Relaxed structures from a DFT study of interstitial F in amorphous In-Ga-Zn oxide (In:Ga:Zn = 3:1:1)

They can include metastable forms and reference structures, such as a clean host or a free molecule. Learned potentials proposed many of the starting structures, and made any amorphous part.

A periodic cell (FGa14In42O98Zn14, charge -1), relaxed in r2SCAN:
169
Lattice="12.9995 0 0 0 12.9995 0 0 0 12.9995" pbc="T T T"
Ga 8.076 11.041 0.012
O 2.439 2.419 0.126
O 4.972 5.573 0.102
O 12.521 2.33 0.175
In 0.838 4.04 0.334
In 1.726 11.315 0.403
O 8.095 6.663 0.507
In 9.091 4.561 0.6
O 8.996 12.425 0.647
O 9.761 2.558 0.746
O 8.673 9.41 0.67
Zn 3.829 1.193 0.885
In 12.763 8.862 0.859
In 5.585 3.872 1.09
Zn 6.908 8.548 1.094
O 3.582 10.364 1.059
O 11.367 10.75 1.099
Ga 5.229 11.238 1.112
O 2.424 4.711 1.454
O 10.911 7.885 1.572
O 0.99 0.036 1.73
Zn 4.901 6.699 1.754
O 0.239 7.067 1.811
O 4.851 12.866 1.802
In 11.462 2.404 1.938
O 7.438 4.213 1.959
O 12.474 4.423 2.041
Ga 1.897 6.373 2.004
O 3.195 7.729 2.011
O 0.901 10.225 2.028
O 6.538 10.383 2.06
Ga 9.079 0.016 2.349
O 4.506 2.488 2.283
Ga 11.583 6.201 2.317
O 9.905 5.317 2.404
In 9.992 9.67 2.406
O 10.868 0.468 2.63
In 12.36 11.883 2.616
O 6.408 7.501 2.741
O 7.756 1.156 2.937
In 8.243 6.484 2.885
O 4.806 5.121 2.969
In 2.794 9.645 2.994
In 3.094 3.861 3.253
O 9.04 11.409 3.439
In 5.589 0.983 3.458
In 8.028 3.176 3.59
In 1.831 0.49 3.676
O 9.152 8.244 3.7
O 1.498 2.591 3.85
O 1.618 5.591 3.793
O 11.239 2.945 3.93
O 11.63 10.287 3.945
In 7.11 10.793 4.024
O 2.438 11.47 4.065
In 0.02 4.094 4.175
O 11.738 6.484 4.171
Zn 5.897 8.199 4.475
O 1.547 8.784 4.491
O 4.353 9.491 4.482
O 3.715 0.861 4.615
O 7.673 5.226 4.569
O 5.881 12.276 4.643
O 0.084 12.659 4.573
O 6.182 2.799 4.68
In 5.548 5.006 4.923
In 0.587 6.999 4.984
Zn 10.345 11.316 5.041
In 10.626 8.039 5.22
Ga 10.53 1.924 5.262
In 0.66 10.523 5.313
O 8.834 2.596 5.409
O 3.608 4.094 5.415
O 6.978 9.411 5.493
In 4.026 11.68 5.457
O 10.274 0.131 5.842
O 5.127 6.925 5.781
In 3.33 8.44 6.014
In 3.312 2.153 6.212
O 0.145 4.825 6.195
Zn 8.781 5.066 6.184
O 9.878 9.836 6.214
Ga 6.982 2.374 6.314
O 12.401 8.163 6.418
O 11.899 2.216 6.471
O 9.406 6.93 6.497
O 2.006 6.952 6.53
In 12.775 0.31 6.636
O 2.485 10.335 6.576
O 1.881 0.675 6.721
Zn 8.233 8.751 6.743
O 12.458 11.25 6.878
O 7.371 0.721 7.044
In 2.611 5.061 7.109
O 5.171 2.177 7.238
Ga 9.12 0.268 7.301
Ga 11.925 3.926 7.273
O 7.322 3.976 7.253
O 10.134 4.323 7.401
O 4.539 11.932 7.488
O 2.333 3.144 7.997
O 4.538 5.264 7.993
In 5.602 7.011 7.993
In 10.929 10.429 8.034
In 0.111 7.228 8.134
O 3.996 8.448 8.136
O 7.478 7.647 8.174
In 5.633 0.463 8.38
Zn 5.579 3.779 8.448
O 9.373 11.826 8.392
In 3.258 10.54 8.495
In 9.514 6.866 8.62
O 9.584 1.482 8.656
O 12.757 0.615 8.79
In 1.951 1.09 8.773
O 9.675 8.993 8.818
In 8.754 3.409 8.867
O 1.628 5.917 8.874
O 12.405 3.67 9.031
O 11.508 6.527 9.251
O 1.111 8.712 9.252
Zn 2.667 7.549 9.403
O 1.996 11.999 9.406
Zn 11.47 1.847 9.5
O 6.729 2.79 9.643
O 4.005 0.987 9.783
O 8.947 5.242 9.826
O 6.752 12.511 9.837
In 1.358 4.095 9.874
Zn 0.141 12.043 9.92
O 11.853 10.665 9.973
Ga 8.536 9.365 10.179
O 6.716 9.541 10.173
In 8.844 12.828 10.181
O 5.879 6.324 10.38
O 4.215 10.698 10.428
O 1.537 2.029 10.619
O 10.409 2.977 10.748
O 3.398 4.378 10.717
In 11.318 4.914 10.66
Ga 5.97 11.119 10.701
Zn 0.065 9.171 10.762
Zn 3.335 12.369 10.799
O 3.68 7.513 11.012
O 8.761 7.742 10.993
Zn 5.601 8.241 11.018
O 10.681 0.238 11.289
In 3.587 2.417 11.309
O 8.989 10.872 11.279
Ga 4.334 5.78 11.394
In 7.665 5.979 11.372
Ga 6.899 2.518 11.452
O 0.259 4.763 11.514
O 8.217 1.286 11.578
In 11.139 11.243 12.021
O 0.195 12.113 12.01
Ga 9.952 1.767 12.102
O 11.604 8.95 12.055
O 7.499 4.085 12.226
O 10.451 5.658 12.403
O 1.384 9.431 12.379
In 0.942 1.013 12.547
O 5.345 2.349 12.475
O 6.29 11.328 12.531
O 2.897 12.869 12.551
In 9.916 7.707 12.728
F 2.036 6.707 12.906
O 5.364 8.411 12.935
In 3.227 8.478 12.877

A periodic cell (FGa14In42O98Zn14, charge -1), relaxed in HSE06:
169
Lattice="12.9995 0 0 0 12.9995 0 0 0 12.9995" pbc="T T T"
Ga 8.08 11.037 0.012
O 2.465 2.414 0.097
O 4.947 5.55 0.115
O 12.572 2.308 0.218
In 0.831 4.031 0.337
In 1.719 11.306 0.419
O 8.102 6.662 0.528
In 9.086 4.572 0.61
O 9.793 2.585 0.716
O 8.665 9.418 0.698
O 8.952 12.435 0.659
Zn 3.857 1.195 0.856
In 12.75 8.865 0.86
In 5.583 3.868 1.087
Zn 6.899 8.554 1.124
O 3.565 10.356 1.08
O 11.358 10.769 1.095
Ga 5.214 11.226 1.119
O 2.389 4.692 1.473
O 10.912 7.901 1.571
O 0.996 0.014 1.749
Zn 4.893 6.703 1.748
O 0.224 7.03 1.717
O 4.862 12.866 1.785
In 11.454 2.399 1.933
O 7.436 4.168 1.941
O 12.462 4.415 2.045
Ga 1.875 6.36 2.01
O 3.163 7.72 2.019
O 0.888 10.209 2.028
O 6.497 10.365 2.087
O 4.514 2.489 2.277
Ga 11.586 6.208 2.316
Ga 9.069 0.006 2.356
O 9.904 5.334 2.398
In 10.004 9.672 2.418
O 10.856 0.466 2.614
In 12.349 11.898 2.61
O 6.411 7.481 2.757
O 7.742 1.141 2.943
In 8.257 6.5 2.893
O 4.797 5.116 2.968
In 2.759 9.624 3.006
In 3.105 3.859 3.25
In 5.577 0.976 3.444
O 9.03 11.399 3.441
In 7.993 3.157 3.583
In 1.832 0.487 3.676
O 9.178 8.239 3.709
O 1.53 2.587 3.848
O 1.595 5.597 3.787
O 11.286 2.898 3.93
O 11.629 10.33 3.927
In 7.107 10.808 4.014
In 0.042 4.069 4.148
O 11.749 6.547 4.147
O 2.436 11.463 4.064
O 7.67 5.213 4.545
Zn 5.873 8.204 4.479
O 1.503 8.79 4.525
O 4.312 9.468 4.494
O 3.707 0.855 4.615
O 5.862 12.269 4.619
O 0.1 12.669 4.583
O 6.172 2.785 4.678
In 5.555 5.016 4.899
In 0.581 6.969 5.026
Zn 10.343 11.305 5.053
In 10.62 8.005 5.248
Ga 10.528 1.909 5.255
In 0.668 10.561 5.301
O 8.835 2.591 5.374
O 3.63 4.097 5.42
In 4.025 11.682 5.439
O 6.979 9.423 5.464
O 10.237 0.126 5.833
O 5.149 6.91 5.788
In 3.292 8.459 6.026
O 0.095 4.806 6.14
In 3.325 2.16 6.205
Zn 8.778 5.047 6.17
O 9.902 9.811 6.229
Ga 6.983 2.363 6.301
O 11.874 2.179 6.491
O 2.05 6.916 6.505
O 9.381 6.914 6.509
O 12.38 8.069 6.463
In 12.798 0.31 6.646
O 2.487 10.363 6.581
O 1.886 0.71 6.734
Zn 8.224 8.768 6.727
O 12.441 11.253 6.861
O 7.372 0.723 7.046
In 2.687 5.072 7.139
O 5.173 2.172 7.239
Ga 11.919 3.91 7.247
O 7.33 3.957 7.234
Ga 9.119 0.272 7.307
O 10.131 4.291 7.38
O 4.562 11.954 7.455
O 2.359 3.164 7.991
O 4.578 5.298 8.031
In 5.603 7.055 7.967
In 10.928 10.437 8.05
O 3.987 8.472 8.122
In 0.079 7.189 8.183
O 7.466 7.691 8.177
In 5.64 0.467 8.379
Zn 5.609 3.784 8.428
O 9.383 11.835 8.4
In 3.304 10.588 8.473
In 9.497 6.882 8.621
O 9.577 1.484 8.66
O 12.777 0.62 8.788
In 1.963 1.11 8.774
In 8.758 3.413 8.846
O 9.693 8.995 8.848
O 1.631 5.914 8.861
O 12.419 3.682 9.005
O 11.472 6.503 9.271
O 1.065 8.665 9.274
Zn 2.659 7.572 9.411
O 2.013 12.015 9.387
Zn 11.479 1.867 9.461
O 6.752 2.812 9.642
O 4.015 1.006 9.783
O 8.917 5.249 9.785
O 6.762 12.515 9.83
In 1.356 4.103 9.869
Zn 0.159 12.054 9.924
O 11.864 10.679 9.977
Ga 8.541 9.363 10.196
O 6.725 9.543 10.21
In 8.85 12.829 10.186
O 5.891 6.338 10.434
O 4.239 10.743 10.393
O 1.551 2.041 10.609
O 10.431 2.98 10.735
O 3.391 4.4 10.716
In 11.317 4.909 10.669
Ga 5.988 11.128 10.707
Zn 0.051 9.172 10.781
Zn 3.334 12.391 10.796
O 3.685 7.532 11.014
O 8.755 7.747 11.019
Zn 5.617 8.238 11.063
O 10.666 0.228 11.305
In 3.597 2.45 11.29
O 8.993 10.875 11.287
Ga 6.913 2.538 11.446
Ga 4.33 5.797 11.407
In 7.691 5.971 11.364
O 0.251 4.734 11.514
O 8.222 1.298 11.562
In 11.15 11.249 12.021
O 0.205 12.123 12.018
Ga 9.949 1.777 12.082
O 11.587 8.964 12.071
O 7.526 4.095 12.216
O 10.411 5.664 12.377
O 1.381 9.425 12.398
In 0.974 1.01 12.545
O 5.352 2.37 12.454
O 6.287 11.303 12.542
O 2.886 12.844 12.558
In 9.905 7.709 12.747
F 2.09 6.672 12.886
In 3.212 8.47 12.89
O 5.337 8.39 12.979
